Relaxed structures from a DFT study of an adlayer of N(CH3)2 on Mo/Si-terminated tetragonal MoSi2(110)

They can include metastable forms and reference structures, such as a clean host or a free molecule. Learned potentials proposed many of the starting structures, and made any amorphous part.

A slab (C2H6Mo28NSi56), relaxed in rev-vdW-DF2 with the first 42 atoms held:
93
Lattice="12.0174 0 0 -6.0044 10.4182 0 0 0 25" pbc="T T F"
Si 10.746 0.245 6
Mo 8.155 0.744 6
Si 5.564 1.243 6
Si 3.021 1.733 6
Mo 0.43 2.232 6
Si 9.857 2.732 6
Si 7.314 3.222 6
Mo 4.723 3.721 6
Si 2.132 4.22 6
Si -0.411 4.71 6
Mo -3.002 5.209 6
Si 6.424 5.708 6
Si 3.881 6.198 6
Mo 1.29 6.697 6
Si -1.301 7.197 6
Si -3.844 7.686 6
Mo 5.583 8.186 6
Si 2.992 8.685 6
Si 0.449 9.175 6
Mo -2.142 9.674 6
Si -4.733 10.173 6
Mo 0 0 8.274
Si 9.426 0.499 8.274
Si 6.884 0.989 8.274
Mo 4.293 1.488 8.274
Si 1.702 1.988 8.274
Si -0.841 2.477 8.274
Mo 8.585 2.977 8.274
Si 5.994 3.476 8.274
Si 3.451 3.966 8.274
Mo 0.86 4.465 8.274
Si -1.731 4.964 8.274
Si 7.744 5.454 8.274
Mo 5.153 5.953 8.274
Si 2.562 6.452 8.274
Si 0.019 6.942 8.274
Mo -2.572 7.441 8.274
Si 6.854 7.941 8.274
Si 4.312 8.431 8.274
Mo 1.721 8.93 8.274
Si -0.871 9.429 8.274
Si -3.413 9.919 8.274
Mo 8.156 0.749 10.52
Mo 0.428 2.23 10.513
Mo 4.722 3.723 10.521
Mo 9.013 5.21 10.524
Mo 1.285 6.696 10.505
Si -3.831 7.685 10.535
Mo 5.585 8.18 10.513
Mo -2.132 9.678 10.517
Si 10.745 0.229 10.579
Si 5.569 1.246 10.568
Si 3.019 1.732 10.57
Si 9.857 2.728 10.574
Si 7.314 3.223 10.569
Si 2.132 4.216 10.565
Si -0.416 4.706 10.566
Si 6.422 5.707 10.599
Si 3.905 6.2 10.581
Si -1.291 7.198 10.568
Si 3.004 8.683 10.583
Si 0.458 9.178 10.565
Si -4.732 10.178 10.562
Mo 4.301 1.497 12.716
Mo 8.58 2.98 12.727
Mo 0.853 4.458 12.711
Si 2.53 6.455 12.717
Mo -2.563 7.459 12.704
Si 6.892 7.989 12.697
Mo 1.736 8.922 12.719
Mo 6.018 10.401 12.722
Si 9.413 0.494 12.84
Si 6.904 0.981 12.823
Si 1.673 1.987 12.821
Si -0.815 2.471 12.82
Si 5.971 3.514 12.813
Si 3.458 3.962 12.828
Si -1.77 4.983 12.837
Mo 5.128 5.956 12.814
Si 0.048 6.926 12.839
Si -0.875 9.431 12.829
Si -3.372 9.924 12.826
Si 7.777 5.467 12.859
Si 4.319 8.5 13.216
N 4.704 7.354 14.69
H 2.664 6.777 15.026
H 6.678 8.104 15.055
C 3.606 6.907 15.576
C 5.832 7.659 15.595
H 3.869 5.943 16.042
H 6.181 6.731 16.077
H 3.429 7.654 16.37
H 5.517 8.374 16.377

A slab (C2H6Mo28NSi56), relaxed in rev-vdW-DF2 with the first 42 atoms held:
93
Lattice="12.0174 0 0 -6.0044 10.4182 0 0 0 25" pbc="T T F"
Si 10.746 0.245 6
Mo 8.155 0.744 6
Si 5.564 1.243 6
Si 3.021 1.733 6
Mo 0.43 2.232 6
Si 9.857 2.732 6
Si 7.314 3.222 6
Mo 4.723 3.721 6
Si 2.132 4.22 6
Si -0.411 4.71 6
Mo -3.002 5.209 6
Si 6.424 5.708 6
Si 3.881 6.198 6
Mo 1.29 6.697 6
Si -1.301 7.197 6
Si -3.844 7.686 6
Mo 5.583 8.186 6
Si 2.992 8.685 6
Si 0.449 9.175 6
Mo -2.142 9.674 6
Si -4.733 10.173 6
Mo 0 0 8.274
Si 9.426 0.499 8.274
Si 6.884 0.989 8.274
Mo 4.293 1.488 8.274
Si 1.702 1.988 8.274
Si -0.841 2.477 8.274
Mo 8.585 2.977 8.274
Si 5.994 3.476 8.274
Si 3.451 3.966 8.274
Mo 0.86 4.465 8.274
Si -1.731 4.964 8.274
Si 7.744 5.454 8.274
Mo 5.153 5.953 8.274
Si 2.562 6.452 8.274
Si 0.019 6.942 8.274
Mo -2.572 7.441 8.274
Si 6.854 7.941 8.274
Si 4.312 8.431 8.274
Mo 1.721 8.93 8.274
Si -0.871 9.429 8.274
Si -3.413 9.919 8.274
Si 10.757 0.227 10.547
Mo 8.146 0.738 10.518
Mo 0.432 2.229 10.514
Mo 4.726 3.716 10.518
Mo -2.994 5.213 10.515
Si 3.899 6.209 10.548
Mo 1.286 6.707 10.518
Mo 5.6 8.182 10.512
Mo -2.139 9.675 10.514
Si 5.571 1.24 10.578
Si 3.024 1.726 10.57
Si 9.862 2.737 10.561
Si 7.314 3.225 10.566
Si 2.137 4.213 10.56
Si -0.409 4.712 10.56
Si 6.428 5.709 10.572
Si -1.295 7.198 10.578
Si -3.843 7.689 10.573
Si 3.005 8.682 10.645
Si 0.448 9.176 10.558
Si -4.731 10.171 10.576
Mo 11.999 0 12.72
Si 9.434 0.519 12.71
Mo 4.302 1.47 12.723
Mo 8.592 2.988 12.708
Mo 0.868 4.455 12.703
Mo 5.141 5.956 12.717
Si 2.566 6.424 12.712
Mo -2.56 7.451 12.726
Si 1.677 1.966 12.82
Si -0.828 2.49 12.817
Si 5.977 3.482 12.832
Si 3.468 3.943 12.821
Si -1.737 4.977 12.817
Si 7.766 5.465 12.811
Mo 1.754 8.92 12.821
Si -0.846 9.416 12.792
Si -3.385 9.913 12.825
Si 6.93 1.009 12.864
Si 0.058 6.915 12.868
Si 6.792 7.952 12.854
Si 4.356 8.42 13.261
N 3.178 8.647 14.739
H 9.704 0.278 15.063
H 2.902 6.55 15.066
C 2.933 7.495 15.628
C 3.376 9.809 15.626
H 1.964 7.61 16.14
H 2.432 10.063 16.137
H 3.734 7.415 16.385
H 4.148 9.588 16.386

A slab (C2H6Mo28NSi56), relaxed in rev-vdW-DF2 with the first 42 atoms held:
93
Lattice="12.0174 0 0 -6.0044 10.4182 0 0 0 25" pbc="T T F"
Si 10.746 0.245 6
Mo 8.155 0.744 6
Si 5.564 1.243 6
Si 3.021 1.733 6
Mo 0.43 2.232 6
Si 9.857 2.732 6
Si 7.314 3.222 6
Mo 4.723 3.721 6
Si 2.132 4.22 6
Si -0.411 4.71 6
Mo -3.002 5.209 6
Si 6.424 5.708 6
Si 3.881 6.198 6
Mo 1.29 6.697 6
Si -1.301 7.197 6
Si -3.844 7.686 6
Mo 5.583 8.186 6
Si 2.992 8.685 6
Si 0.449 9.175 6
Mo -2.142 9.674 6
Si -4.733 10.173 6
Mo 0 0 8.274
Si 9.426 0.499 8.274
Si 6.884 0.989 8.274
Mo 4.293 1.488 8.274
Si 1.702 1.988 8.274
Si -0.841 2.477 8.274
Mo 8.585 2.977 8.274
Si 5.994 3.476 8.274
Si 3.451 3.966 8.274
Mo 0.86 4.465 8.274
Si -1.731 4.964 8.274
Si 7.744 5.454 8.274
Mo 5.153 5.953 8.274
Si 2.562 6.452 8.274
Si 0.019 6.942 8.274
Mo -2.572 7.441 8.274
Si 6.854 7.941 8.274
Si 4.312 8.431 8.274
Mo 1.721 8.93 8.274
Si -0.871 9.429 8.274
Si -3.413 9.919 8.274
Mo 8.16 0.763 10.534
Mo 0.429 2.234 10.521
Mo 4.723 3.719 10.521
Mo 9.01 5.192 10.531
Mo 1.29 6.697 10.515
Mo 5.583 8.185 10.51
Mo -2.142 9.673 10.513
Si 10.747 0.243 10.562
Si 5.561 1.24 10.561
Si 3.016 1.732 10.574
Si 9.846 2.735 10.589
Si 7.324 3.22 10.588
Si 2.136 4.221 10.576
Si -0.409 4.712 10.562
Si 6.423 5.709 10.563
Si 3.879 6.198 10.566
Si -1.3 7.199 10.565
Si -3.844 7.689 10.563
Si 2.992 8.682 10.565
Si 0.449 9.173 10.566
Si -4.73 10.172 10.565
Mo 4.292 1.474 12.714
Mo 0.857 4.477 12.716
Mo 5.153 5.955 12.712
Mo -2.579 7.424 12.712
Mo 1.728 8.948 12.715
Mo 6.012 10.412 12.71
Si 9.429 0.448 12.815
Si 6.864 0.942 12.806
Si -0.796 2.468 12.796
Si 5.946 3.479 12.796
Si -1.714 5.011 12.804
Si 7.742 5.504 12.814
Si 2.535 6.455 12.824
Si 0.052 6.95 12.832
Si 6.827 7.945 12.822
Si 4.341 8.424 12.823
Si -0.906 9.422 12.832
Si -3.387 9.914 12.822
Si 1.664 1.997 12.864
Mo 8.584 2.977 12.93
Si 3.487 3.951 12.866
N 8.573 2.912 14.948
H -1.35 2.771 15.266
H 6.552 3.483 15.262
C 9.716 2.55 15.771
C 7.381 2.975 15.776
H 9.706 1.463 16.003
H 7.033 1.954 16.045
H 9.701 3.099 16.73
H 7.584 3.519 16.717

A slab (C2H6Mo28NSi56), relaxed in rev-vdW-DF2 with the first 42 atoms held:
93
Lattice="12.0174 0 0 -6.0044 10.4182 0 0 0 25" pbc="T T F"
Si 10.746 0.245 6
Mo 8.155 0.744 6
Si 5.564 1.243 6
Si 3.021 1.733 6
Mo 0.43 2.232 6
Si 9.857 2.732 6
Si 7.314 3.222 6
Mo 4.723 3.721 6
Si 2.132 4.22 6
Si -0.411 4.71 6
Mo -3.002 5.209 6
Si 6.424 5.708 6
Si 3.881 6.198 6
Mo 1.29 6.697 6
Si -1.301 7.197 6
Si -3.844 7.686 6
Mo 5.583 8.186 6
Si 2.992 8.685 6
Si 0.449 9.175 6
Mo -2.142 9.674 6
Si -4.733 10.173 6
Mo 0 0 8.274
Si 9.426 0.499 8.274
Si 6.884 0.989 8.274
Mo 4.293 1.488 8.274
Si 1.702 1.988 8.274
Si -0.841 2.477 8.274
Mo 8.585 2.977 8.274
Si 5.994 3.476 8.274
Si 3.451 3.966 8.274
Mo 0.86 4.465 8.274
Si -1.731 4.964 8.274
Si 7.744 5.454 8.274
Mo 5.153 5.953 8.274
Si 2.562 6.452 8.274
Si 0.019 6.942 8.274
Mo -2.572 7.441 8.274
Si 6.854 7.941 8.274
Si 4.312 8.431 8.274
Mo 1.721 8.93 8.274
Si -0.871 9.429 8.274
Si -3.413 9.919 8.274
Mo 8.155 0.743 10.521
Mo 0.425 2.216 10.531
Mo 4.723 3.721 10.515
Mo -3.002 5.209 10.51
Mo 1.291 6.697 10.513
Mo 5.588 8.205 10.534
Mo -2.143 9.676 10.521
Si 10.757 0.244 10.588
Si 5.568 1.244 10.576
Si 3.024 1.736 10.562
Si 9.856 2.733 10.562
Si 7.311 3.222 10.566
Si 2.132 4.222 10.565
Si -0.411 4.713 10.563
Si 6.424 5.706 10.565
Si 3.882 6.196 10.566
Si -1.298 7.196 10.565
Si -3.843 7.684 10.562
Si 2.989 8.682 10.561
Si 0.444 9.174 10.574
Si -4.743 10.177 10.588
Mo 4.289 1.5 12.717
Mo 8.586 2.979 12.712
Mo 0.854 4.448 12.712
Mo 5.16 5.971 12.715
Mo -2.572 7.436 12.71
Mo 1.722 8.916 12.715
Si 9.379 0.503 12.796
Si 1.719 2.035 12.804
Si -0.843 2.528 12.814
Si 5.967 3.478 12.824
Si 3.485 3.974 12.832
Si -1.758 4.968 12.822
Si 7.773 5.448 12.824
Si 2.527 6.446 12.831
Si 0.046 6.938 12.822
Si 6.857 7.891 12.816
Si 4.293 8.383 12.806
Si -3.368 9.909 12.796
Mo 0 0.002 12.93
Si 6.92 0.975 12.867
Si -0.908 9.438 12.864
N 5.995 10.362 14.948
H 10.009 0.613 15.262
H -3.936 10.125 15.265
C 10.806 0.05 15.771
C -4.895 9.966 15.777
H -4.959 8.888 16.04
H 4.398 9.461 16.012
H 1.125 0.124 16.721
H 11.029 0.56 16.725

A slab (C2H6Mo28NSi56), relaxed in rev-vdW-DF2 with the first 42 atoms held:
93
Lattice="12.0174 0 0 -6.0044 10.4182 0 0 0 25" pbc="T T F"
Si 10.746 0.245 6
Mo 8.155 0.744 6
Si 5.564 1.243 6
Si 3.021 1.733 6
Mo 0.43 2.232 6
Si 9.857 2.732 6
Si 7.314 3.222 6
Mo 4.723 3.721 6
Si 2.132 4.22 6
Si -0.411 4.71 6
Mo -3.002 5.209 6
Si 6.424 5.708 6
Si 3.881 6.198 6
Mo 1.29 6.697 6
Si -1.301 7.197 6
Si -3.844 7.686 6
Mo 5.583 8.186 6
Si 2.992 8.685 6
Si 0.449 9.175 6
Mo -2.142 9.674 6
Si -4.733 10.173 6
Mo 0 0 8.274
Si 9.426 0.499 8.274
Si 6.884 0.989 8.274
Mo 4.293 1.488 8.274
Si 1.702 1.988 8.274
Si -0.841 2.477 8.274
Mo 8.585 2.977 8.274
Si 5.994 3.476 8.274
Si 3.451 3.966 8.274
Mo 0.86 4.465 8.274
Si -1.731 4.964 8.274
Si 7.744 5.454 8.274
Mo 5.153 5.953 8.274
Si 2.562 6.452 8.274
Si 0.019 6.942 8.274
Mo -2.572 7.441 8.274
Si 6.854 7.941 8.274
Si 4.312 8.431 8.274
Mo 1.721 8.93 8.274
Si -0.871 9.429 8.274
Si -3.413 9.919 8.274
Mo 8.16 0.761 10.531
Mo 0.43 2.234 10.521
Mo 4.724 3.719 10.521
Mo 9.01 5.19 10.534
Mo 1.29 6.698 10.513
Mo 5.583 8.186 10.51
Mo -2.142 9.674 10.515
Si 10.747 0.243 10.562
Si 5.561 1.241 10.562
Si 3.017 1.733 10.576
Si 9.846 2.732 10.588
Si 7.324 3.218 10.588
Si 2.137 4.221 10.574
Si -0.408 4.712 10.561
Si 6.423 5.71 10.562
Si 3.879 6.199 10.565
Si -1.301 7.198 10.566
Si -3.843 7.689 10.565
Si 2.992 8.682 10.563
Si 0.449 9.172 10.565
Si -4.73 10.173 10.566
Mo 4.296 1.476 12.717
Mo 0.86 4.479 12.715
Mo 5.153 5.959 12.71
Mo -2.579 7.423 12.715
Mo 1.727 8.947 12.712
Mo 6.013 10.416 12.712
Si 9.428 0.448 12.814
Si 6.866 0.941 12.804
Si -0.794 2.473 12.796
Si 5.949 3.486 12.796
Si -1.712 5.011 12.807
Si 7.741 5.505 12.816
Si 2.535 6.457 12.822
Si 0.054 6.949 12.832
Si 6.825 7.947 12.823
Si 4.339 8.427 12.822
Si -0.904 9.421 12.832
Si -3.386 9.917 12.824
Si 1.666 2.001 12.866
Mo 8.585 2.975 12.93
Si 3.489 3.956 12.865
N 8.596 3.033 14.948
H 10.603 2.411 15.26
H 6.506 3.229 15.265
C 9.787 2.936 15.776
C 7.463 3.418 15.773
H -1.858 3.947 16.05
H 7.503 4.501 16.018
H 9.57 2.393 16.714
H 7.46 2.857 16.726

A slab (C4H12Mo28N2Si56), relaxed in rev-vdW-DF2 with the first 42 atoms held:
102
Lattice="12.0174 0 0 -6.0044 10.4182 0 0 0 25" pbc="T T F"
Si 10.746 0.245 6
Mo 8.155 0.744 6
Si 5.564 1.243 6
Si 3.021 1.733 6
Mo 0.43 2.232 6
Si 9.857 2.732 6
Si 7.314 3.222 6
Mo 4.723 3.721 6
Si 2.132 4.22 6
Si -0.411 4.71 6
Mo -3.002 5.209 6
Si 6.424 5.708 6
Si 3.881 6.198 6
Mo 1.29 6.697 6
Si -1.301 7.197 6
Si -3.844 7.686 6
Mo 5.583 8.186 6
Si 2.992 8.685 6
Si 0.449 9.175 6
Mo -2.142 9.674 6
Si -4.733 10.173 6
Mo 0 0 8.274
Si 9.426 0.499 8.274
Si 6.884 0.989 8.274
Mo 4.293 1.488 8.274
Si 1.702 1.988 8.274
Si -0.841 2.477 8.274
Mo 8.585 2.977 8.274
Si 5.994 3.476 8.274
Si 3.451 3.966 8.274
Mo 0.86 4.465 8.274
Si -1.731 4.964 8.274
Si 7.744 5.454 8.274
Mo 5.153 5.953 8.274
Si 2.562 6.452 8.274
Si 0.019 6.942 8.274
Mo -2.572 7.441 8.274
Si 6.854 7.941 8.274
Si 4.312 8.431 8.274
Mo 1.721 8.93 8.274
Si -0.871 9.429 8.274
Si -3.413 9.919 8.274
Mo 8.156 0.748 10.506
Si 3.032 1.712 10.544
Mo 0.432 2.233 10.512
Mo 4.728 3.72 10.512
Mo -3.001 5.217 10.523
Mo 1.289 6.694 10.519
Mo 5.58 8.188 10.513
Si 0.458 9.169 10.532
Mo -2.135 9.667 10.505
Si 10.776 0.254 10.576
Si 5.572 1.247 10.565
Si 9.868 2.732 10.585
Si 7.318 3.225 10.563
Si 2.132 4.219 10.565
Si -0.413 4.696 10.581
Si 6.428 5.709 10.565
Si 3.877 6.194 10.566
Si -1.301 7.191 10.598
Si -3.818 7.691 10.582
Si 3.003 8.685 10.566
Si -4.722 10.173 10.62
Si 9.408 0.51 12.722
Mo 4.294 1.474 12.713
Si 1.743 2.015 12.697
Mo 8.595 2.986 12.718
Mo 0.863 4.452 12.729
Mo 5.155 5.954 12.71
Si 6.832 8.003 12.719
Mo 1.721 8.94 12.698
Si -0.853 9.483 12.693
Mo 11.999 0.015 12.803
Si 6.924 0.98 12.846
Si 5.977 3.465 12.815
Si 3.488 3.97 12.816
Si -1.752 4.982 12.834
Si 7.745 5.451 12.822
Si 2.523 6.468 12.825
Si 0.055 6.95 12.846
Mo -2.596 7.452 12.819
Si 4.327 8.412 12.849
Si -0.858 2.536 13.217
Si -3.415 9.969 13.275
N -0.44 1.418 14.703
N -2.988 8.795 14.732
H 9.567 0.746 15.032
H 1.497 2.26 15.064
H 7.002 8.195 15.073
H -1.032 9.591 15.072
C 10.5 0.927 15.585
C 0.66 1.803 15.609
C -4.064 8.299 15.613
C -1.846 9.094 15.617
H -3.791 7.314 16.026
H 1.037 0.911 16.138
H -1.451 8.159 16.051
H 4.801 10.397 16.058
H 10.28 1.669 16.376
H 0.306 2.535 16.358
H -2.16 9.765 16.439
H -4.227 9.002 16.452

A slab (C4H12Mo28N2Si56), relaxed in rev-vdW-DF2 with the first 42 atoms held:
102
Lattice="12.0174 0 0 -6.0044 10.4182 0 0 0 25" pbc="T T F"
Si 10.746 0.245 6
Mo 8.155 0.744 6
Si 5.564 1.243 6
Si 3.021 1.733 6
Mo 0.43 2.232 6
Si 9.857 2.732 6
Si 7.314 3.222 6
Mo 4.723 3.721 6
Si 2.132 4.22 6
Si -0.411 4.71 6
Mo -3.002 5.209 6
Si 6.424 5.708 6
Si 3.881 6.198 6
Mo 1.29 6.697 6
Si -1.301 7.197 6
Si -3.844 7.686 6
Mo 5.583 8.186 6
Si 2.992 8.685 6
Si 0.449 9.175 6
Mo -2.142 9.674 6
Si -4.733 10.173 6
Mo 0 0 8.274
Si 9.426 0.499 8.274
Si 6.884 0.989 8.274
Mo 4.293 1.488 8.274
Si 1.702 1.988 8.274
Si -0.841 2.477 8.274
Mo 8.585 2.977 8.274
Si 5.994 3.476 8.274
Si 3.451 3.966 8.274
Mo 0.86 4.465 8.274
Si -1.731 4.964 8.274
Si 7.744 5.454 8.274
Mo 5.153 5.953 8.274
Si 2.562 6.452 8.274
Si 0.019 6.942 8.274
Mo -2.572 7.441 8.274
Si 6.854 7.941 8.274
Si 4.312 8.431 8.274
Mo 1.721 8.93 8.274
Si -0.871 9.429 8.274
Si -3.413 9.919 8.274
Mo 8.162 0.747 10.513
Mo 0.425 2.232 10.518
Mo 4.705 3.726 10.515
Mo 9.015 5.197 10.502
Si 6.418 5.7 10.545
Si 3.892 6.197 10.539
Mo 1.287 6.686 10.512
Mo 5.59 8.194 10.511
Mo -2.143 9.681 10.517
Si 10.737 0.245 10.577
Si 5.552 1.259 10.55
Si 3.02 1.737 10.575
Si 9.858 2.727 10.553
Si 7.294 3.22 10.635
Si 2.127 4.215 10.604
Si -0.394 4.708 10.592
Si -1.289 7.192 10.574
Si -3.838 7.696 10.554
Si 2.994 8.684 10.557
Si 0.441 9.153 10.572
Si -4.731 10.182 10.571
Mo -0.004 0.024 12.719
Si 6.877 0.96 12.705
Mo 4.306 1.5 12.724
Si -1.782 4.983 12.745
Si 7.751 5.478 12.717
Mo 5.181 5.969 12.701
Si 2.609 6.482 12.694
Mo -2.559 7.443 12.701
Mo 1.72 8.899 12.706
Si 1.679 2.021 12.811
Si -0.887 2.485 12.793
Mo 8.538 2.977 12.804
Mo 0.823 4.454 12.822
Si 6.861 7.961 12.813
Si 4.338 8.432 12.822
Si -0.879 9.418 12.835
Si -3.391 9.94 12.826
Si 9.378 0.477 12.856
Si 3.514 3.979 12.879
Si 0.002 7.003 13.21
Si 5.935 3.503 13.273
N 7.117 3.26 14.742
N 0.417 5.867 14.69
H -1.608 5.249 15.034
H 2.375 6.66 15.047
H 6.563 1.219 15.058
H 7.446 5.347 15.078
C 6.905 2.096 15.624
C 7.375 4.403 15.637
C -0.669 5.41 15.583
C 1.541 6.196 15.591
H 7.848 1.825 16.129
H -0.385 4.457 16.061
H 1.912 5.277 16.074
H 8.325 4.254 16.176
H 6.14 2.326 16.389
H 6.56 4.507 16.379
H -0.864 6.164 16.367
H 1.213 6.907 16.372

A slab (C4H12Mo28N2Si56), relaxed in rev-vdW-DF2 with the first 42 atoms held:
102
Lattice="12.0174 0 0 -6.0044 10.4182 0 0 0 25" pbc="T T F"
Si 10.746 0.245 6
Mo 8.155 0.744 6
Si 5.564 1.243 6
Si 3.021 1.733 6
Mo 0.43 2.232 6
Si 9.857 2.732 6
Si 7.314 3.222 6
Mo 4.723 3.721 6
Si 2.132 4.22 6
Si -0.411 4.71 6
Mo -3.002 5.209 6
Si 6.424 5.708 6
Si 3.881 6.198 6
Mo 1.29 6.697 6
Si -1.301 7.197 6
Si -3.844 7.686 6
Mo 5.583 8.186 6
Si 2.992 8.685 6
Si 0.449 9.175 6
Mo -2.142 9.674 6
Si -4.733 10.173 6
Mo 0 0 8.274
Si 9.426 0.499 8.274
Si 6.884 0.989 8.274
Mo 4.293 1.488 8.274
Si 1.702 1.988 8.274
Si -0.841 2.477 8.274
Mo 8.585 2.977 8.274
Si 5.994 3.476 8.274
Si 3.451 3.966 8.274
Mo 0.86 4.465 8.274
Si -1.731 4.964 8.274
Si 7.744 5.454 8.274
Mo 5.153 5.953 8.274
Si 2.562 6.452 8.274
Si 0.019 6.942 8.274
Mo -2.572 7.441 8.274
Si 6.854 7.941 8.274
Si 4.312 8.431 8.274
Mo 1.721 8.93 8.274
Si -0.871 9.429 8.274
Si -3.413 9.919 8.274
Si 10.765 0.23 10.544
Mo 8.155 0.74 10.517
Mo 0.433 2.232 10.517
Mo 4.724 3.715 10.515
Mo -2.997 5.213 10.515
Si 3.894 6.207 10.544
Mo 1.284 6.708 10.522
Mo 5.597 8.183 10.493
Si 0.461 9.172 10.523
Mo -2.137 9.667 10.519
Si 5.572 1.245 10.572
Si 3.023 1.711 10.578
Si 9.866 2.74 10.557
Si 7.311 3.223 10.565
Si 2.136 4.21 10.564
Si -0.409 4.713 10.56
Si 6.426 5.706 10.568
Si -1.301 7.195 10.611
Si -3.822 7.689 10.586
Si 3.014 8.684 10.644
Si -4.721 10.168 10.588
Si 9.447 0.528 12.712
Mo 4.308 1.458 12.72
Mo 8.598 2.999 12.699
Mo 0.86 4.462 12.707
Mo 5.13 5.959 12.709
Si 2.556 6.431 12.712
Si 6.782 7.949 12.738
Si -0.787 9.457 12.681
Mo 6.011 10.413 12.721
Si 1.691 1.972 12.833
Si -0.832 2.486 12.816
Si 5.973 3.488 12.828
Si 3.467 3.938 12.819
Si -1.736 5.009 12.803
Si 7.745 5.463 12.81
Mo -2.59 7.444 12.818
Mo 1.767 8.939 12.814
Si 6.949 1.018 12.865
Si 0.067 6.934 12.899
Si -3.415 9.978 13.175
Si 4.353 8.418 13.263
N 3.155 8.661 14.735
N -3.003 8.864 14.675
H 6.999 8.217 15.034
H -1.051 9.68 15.021
H 9.704 0.287 15.055
H 2.879 6.566 15.063
C 2.903 7.512 15.623
C -4.079 8.397 15.575
C -1.883 9.219 15.571
C 3.361 9.823 15.618
H -3.779 7.453 16.061
H 1.929 7.625 16.128
H -1.505 8.311 16.071
H 2.418 10.094 16.123
H -2.22 9.939 16.339
H 3.697 7.434 16.389
H -4.28 9.155 16.355
H 4.125 9.595 16.385

A slab (C4H12Mo28N2Si56), relaxed in rev-vdW-DF2 with the first 42 atoms held:
102
Lattice="12.0174 0 0 -6.0044 10.4182 0 0 0 25" pbc="T T F"
Si 10.746 0.245 6
Mo 8.155 0.744 6
Si 5.564 1.243 6
Si 3.021 1.733 6
Mo 0.43 2.232 6
Si 9.857 2.732 6
Si 7.314 3.222 6
Mo 4.723 3.721 6
Si 2.132 4.22 6
Si -0.411 4.71 6
Mo -3.002 5.209 6
Si 6.424 5.708 6
Si 3.881 6.198 6
Mo 1.29 6.697 6
Si -1.301 7.197 6
Si -3.844 7.686 6
Mo 5.583 8.186 6
Si 2.992 8.685 6
Si 0.449 9.175 6
Mo -2.142 9.674 6
Si -4.733 10.173 6
Mo 0 0 8.274
Si 9.426 0.499 8.274
Si 6.884 0.989 8.274
Mo 4.293 1.488 8.274
Si 1.702 1.988 8.274
Si -0.841 2.477 8.274
Mo 8.585 2.977 8.274
Si 5.994 3.476 8.274
Si 3.451 3.966 8.274
Mo 0.86 4.465 8.274
Si -1.731 4.964 8.274
Si 7.744 5.454 8.274
Mo 5.153 5.953 8.274
Si 2.562 6.452 8.274
Si 0.019 6.942 8.274
Mo -2.572 7.441 8.274
Si 6.854 7.941 8.274
Si 4.312 8.431 8.274
Mo 1.721 8.93 8.274
Si -0.871 9.429 8.274
Si -3.413 9.919 8.274
Si 10.763 0.246 10.529
Mo 8.157 0.743 10.508
Mo 0.439 2.232 10.52
Mo 4.714 3.721 10.52
Mo -3.004 5.21 10.508
Si 6.407 5.707 10.529
Mo 1.297 6.704 10.51
Mo 5.583 8.186 10.528
Mo -2.148 9.667 10.51
Si 5.573 1.243 10.58
Si 3.026 1.733 10.566
Si 9.863 2.749 10.575
Si 7.308 3.205 10.575
Si 2.127 4.22 10.566
Si -0.421 4.71 10.58
Si 3.871 6.199 10.568
Si -1.323 7.189 10.576
Si -3.846 7.683 10.595
Si 2.994 8.688 10.595
Si 0.471 9.182 10.576
Si -4.723 10.172 10.568
Mo 0.011 0.012 12.707
Si 9.485 0.545 12.668
Mo 4.3 1.467 12.716
Mo 8.585 2.977 12.726
Mo 0.853 4.486 12.716
Si 7.685 5.409 12.668
Mo 5.142 5.941 12.707
Si 0.036 6.944 12.721
Si -0.888 9.427 12.721
Si 1.694 1.994 12.828
Si 3.459 3.959 12.828
Si 2.535 6.504 12.832
Mo -2.56 7.422 12.799
Mo 1.708 8.949 12.799
Si -3.387 9.867 12.832
Si -0.813 2.494 12.857
Si 5.966 3.459 12.857
Si 6.81 7.944 12.865
Si 4.356 8.427 12.865
Si 6.876 1.058 13.158
Si -1.723 4.895 13.158
N -2.148 5.978 14.667
N 1.296 10.394 14.667
H 9.255 0.793 15.003
H 7.917 5.157 15.003
H -0.137 6.632 15.036
H -0.716 9.742 15.036
C 8.423 0.336 15.557
C 8.747 5.616 15.557
C -1.067 6.41 15.577
C 0.215 9.963 15.577
H -3.652 6.519 16.062
H -1.38 7.32 16.116
H 0.526 9.053 16.117
H 2.798 9.851 16.063
H 5.999 0.338 16.315
H 8.09 1.063 16.321
H 9.081 4.89 16.322
H -0.847 5.618 16.316
